Relaxed structures: BeHg4Se5

The amount of P in BeHg4Se5 was varied, by putting it in place of one Se atom (next to 4 Hg) in cells of 40 and 10 atoms. In each cell the atoms and the lattice relaxed.

BeHg4Se5 (I-4), relaxed in WC (GPAW):
{"group": "I-4", "cell": {"a": 9.349, "c": 5.957}, "sites": [["Be", "2a", 0, 0, 0], ["Hg", "8g", 0.1022, 0.7119, 0.5019], ["Se", "2d", 0, 0.5, 0.75], ["Se", "8g", 0.0839, 0.1798, 0.2119]]}

BeHg4Se5 (I-4), relaxed in rMS-RPBEl (VASP):
{"group": "I-4", "cell": {"a": 9.469, "c": 6.021}, "sites": [["Be", "2a", 0, 0, 0], ["Hg", "8g", 0.1006, 0.7126, 0.5039], ["Se", "2d", 0, 0.5, 0.75], ["Se", "8g", 0.0844, 0.1808, 0.2122]]}

BeHg4Se5 (I-4), relaxed in r2SCAN+SOC (our DFT code):
{"group": "I-4", "cell": {"a": 9.37, "c": 5.968}, "sites": [["Be", "2a", 0, 0, 0], ["Hg", "8g", 0.1013, 0.7118, 0.5013], ["Se", "2d", 0, 0.5, 0.75], ["Se", "8g", 0.0846, 0.18, 0.2125]]}

P substituting for Se (next to 4 Hg) in BeHg4Se5 (I-4), 5% P, relaxed in r2SCAN (our DFT code):
{"group": "I-4", "cell": {"a": 13.259, "c": 11.935}, "sites": [["Be", "8g", 0.2486, 0.7512, 0.6249], ["Hg", "8g", 0.0516, 0.6581, 0.3754], ["Hg", "8g", 0.0553, 0.6585, 0.8726], ["Hg", "8g", 0.0569, 0.1571, 0.1249], ["Hg", "8g", 0.0593, 0.1395, 0.6171], ["P", "2b", 0, 0, 0.5], ["Se", "2a", 0, 0, 0], ["Se", "2c", 0, 0.5, 0.25], ["Se", "2d", 0, 0.5, 0.75], ["Se", "8g", 0.1155, 0.7989, 0.7285], ["Se", "8g", 0.1181, 0.2989, 0.9812], ["Se", "8g", 0.1183, 0.7967, 0.23], ["Se", "8g", 0.1191, 0.2959, 0.4844]]}

P substituting for Se (next to 4 Hg) in BeHg4Se5 (I-4), 5% P, relaxed in PBEsol (our DFT code):
{"group": "I-4", "cell": {"a": 13.156, "c": 11.843}, "sites": [["Be", "8g", 0.249, 0.7509, 0.625], ["Hg", "8g", 0.0518, 0.6583, 0.3746], ["Hg", "8g", 0.0547, 0.658, 0.8734], ["Hg", "8g", 0.0557, 0.1572, 0.1251], ["Hg", "8g", 0.0562, 0.1419, 0.6171], ["P", "2b", 0, 0, 0.5], ["Se", "2a", 0, 0, 0], ["Se", "2c", 0, 0.5, 0.25], ["Se", "2d", 0, 0.5, 0.75], ["Se", "8g", 0.1159, 0.7985, 0.7295], ["Se", "8g", 0.1182, 0.2988, 0.9817], ["Se", "8g", 0.1185, 0.7979, 0.2309], ["Se", "8g", 0.1187, 0.296, 0.4841]]}

P substituting for Se (next to 4 Hg) in BeHg4Se5 (I-4), 5% P, relaxed in rMS-RPBEl (VASP):
{"group": "I-4", "cell": {"a": 13.367, "c": 11.991}, "sites": [["Be", "8g", 0.2489, 0.2491, 0.3746], ["Hg", "8g", 0.0519, 0.6577, 0.3748], ["Hg", "8g", 0.0558, 0.6587, 0.8709], ["Hg", "8g", 0.0578, 0.1569, 0.1237], ["Hg", "8g", 0.0606, 0.1397, 0.6154], ["P", "2b", 0, 0, 0.5], ["Se", "2a", 0, 0, 0], ["Se", "2c", 0, 0.5, 0.25], ["Se", "2d", 0, 0.5, 0.75], ["Se", "8g", 0.1154, 0.7995, 0.7289], ["Se", "8g", 0.1171, 0.797, 0.2307], ["Se", "8g", 0.1175, 0.2991, 0.9811], ["Se", "8g", 0.1186, 0.2967, 0.4846]]}

P substituting for Se (next to 4 Hg) in BeHg4Se5 (I-4), 5% P, relaxed in r2SCAN+SOC (our DFT code):
{"group": "I-4", "cell": {"a": 13.216, "c": 11.907}, "sites": [["Be", "8g", 0.2486, 0.7512, 0.6249], ["Hg", "8g", 0.0514, 0.6579, 0.3756], ["Hg", "8g", 0.0553, 0.6582, 0.8729], ["Hg", "8g", 0.0568, 0.1569, 0.1252], ["Hg", "8g", 0.0591, 0.139, 0.6173], ["P", "2b", 0, 0, 0.5], ["Se", "2a", 0, 0, 0], ["Se", "2c", 0, 0.5, 0.25], ["Se", "2d", 0, 0.5, 0.75], ["Se", "8g", 0.115, 0.7988, 0.729], ["Se", "8g", 0.1177, 0.2988, 0.9817], ["Se", "8g", 0.118, 0.7966, 0.2304], ["Se", "8g", 0.1186, 0.2957, 0.4849]]}

P substituting for Se (next to 4 Hg) in BeHg4Se5 (I-4), 20% P, relaxed in r2SCAN (our DFT code):
{"group": "I-4", "cell": {"a": 9.283, "c": 5.954}, "sites": [["Be", "2a", 0, 0, 0], ["Hg", "8g", 0.0935, 0.3039, 0.4863], ["P", "2c", 0, 0.5, 0.25], ["Se", "8g", 0.085, 0.8207, 0.7827]]}

P substituting for Se (next to 4 Hg) in BeHg4Se5 (I-4), 20% P, relaxed in PBEsol (our DFT code):
{"group": "I-4", "cell": {"a": 9.212, "c": 5.899}, "sites": [["Be", "2a", 0, 0, 0], ["Hg", "8g", 0.0958, 0.3039, 0.4864], ["P", "2c", 0, 0.5, 0.25], ["Se", "8g", 0.0847, 0.8204, 0.7815]]}

P substituting for Se (next to 4 Hg) in BeHg4Se5 (I-4), 20% P, relaxed in WC (GPAW):
{"group": "I-4", "cell": {"a": 9.237, "c": 5.924}, "sites": [["Be", "2a", 0, 0, 0], ["Hg", "8g", 0.096, 0.3035, 0.4871], ["P", "2c", 0, 0.5, 0.25], ["Se", "8g", 0.0846, 0.8207, 0.7819]]}

P substituting for Se (next to 4 Hg) in BeHg4Se5 (I-4), 20% P, relaxed in rMS-RPBEl (VASP):
{"group": "I-4", "cell": {"a": 9.356, "c": 5.977}, "sites": [["Be", "2a", 0, 0, 0], ["Hg", "8g", 0.0948, 0.3039, 0.4846], ["P", "2c", 0, 0.5, 0.25], ["Se", "8g", 0.0849, 0.8199, 0.7813]]}

P substituting for Se (next to 4 Hg) in BeHg4Se5 (I-4), 20% P, relaxed in r2SCAN+SOC (our DFT code):
{"group": "I-4", "cell": {"a": 9.247, "c": 5.944}, "sites": [["Be", "2a", 0, 0, 0], ["Hg", "8g", 0.0938, 0.3047, 0.4866], ["P", "2c", 0, 0.5, 0.25], ["Se", "8g", 0.0855, 0.8204, 0.7816]]}

P substituting for Se (next to 4 Hg) in BeHg4Se5 (I-4), 20% P, relaxed in HSE06 (VASP):
{"group": "I-4", "cell": {"a": 9.289, "c": 5.944}, "sites": [["Be", "2a", 0, 0, 0], ["Hg", "8g", 0.0943, 0.3028, 0.4866], ["P", "2c", 0, 0.5, 0.25], ["Se", "8g", 0.0848, 0.8208, 0.7837]]}
